Relaxed structures from a DFT study of atomic Cl adsorbed on bare GaSb(110)

They can include metastable forms and reference structures, such as a clean host or a free molecule. Learned potentials proposed many of the starting structures, and made any amorphous part.

A slab (ClGa30Sb30, net moment 1 μB), relaxed in r2SCAN+rVV10 with the first 24 atoms held:
61
Lattice="12.9496 0 0 0 12.209 0 0 0 26" pbc="T T F"
Sb 2.157 4.775 5.002
Sb 6.475 4.777 5
Sb 10.793 4.775 5.002
Sb 2.159 10.876 5
Sb 6.475 10.875 5.001
Sb 10.791 10.876 5
Ga 0 3.484 5.759
Ga 4.317 3.487 5.758
Ga 8.633 3.487 5.758
Ga 0 9.585 5.756
Ga 4.316 9.586 5.758
Ga 8.633 9.586 5.758
Sb 0 1.48 7.437
Sb 4.318 1.482 7.436
Sb 8.632 1.482 7.436
Ga 2.156 6.043 7.356
Ga 6.475 6.041 7.355
Ga 10.794 6.043 7.356
Sb 0 7.59 7.443
Sb 4.316 7.584 7.438
Sb 8.634 7.584 7.438
Ga 2.16 12.147 7.351
Ga 6.475 12.145 7.352
Ga 10.789 12.147 7.351
Sb 2.155 10.645 9.529
Ga 4.319 3.041 9.593
Ga 8.637 3.027 9.593
Ga 12.94 3.036 9.595
Sb 2.154 4.586 9.601
Sb 6.485 4.579 9.588
Sb 10.787 4.588 9.593
Ga 4.336 9.137 9.581
Ga 8.638 9.128 9.6
Ga 12.932 9.125 9.604
Sb 6.484 10.683 9.595
Sb 10.789 10.678 9.586
Sb 4.32 1.484 11.749
Sb 8.65 1.469 11.745
Sb 12.914 1.472 11.748
Sb 4.33 7.553 11.711
Ga 2.144 12.201 11.655
Ga 6.509 6.033 11.824
Ga 2.115 6.056 11.84
Ga 10.835 6.061 11.824
Sb 8.655 7.601 11.771
Sb 0.008 7.664 11.8
Ga 6.477 12.15 11.826
Ga 10.787 12.079 11.851
Ga 0.009 3.473 13.435
Ga 4.306 3.482 13.434
Ga 8.64 3.484 13.415
Ga 4.499 9.515 13.416
Ga 8.637 9.606 13.471
Sb 2.059 10.497 13.704
Ga 12.662 9.079 14.071
Sb 2.156 4.78 14.187
Sb 6.477 4.765 14.178
Sb 10.799 4.775 14.172
Sb 6.499 10.933 14.229
Sb 10.741 10.936 14.252
Cl 2.33 12.188 15.383
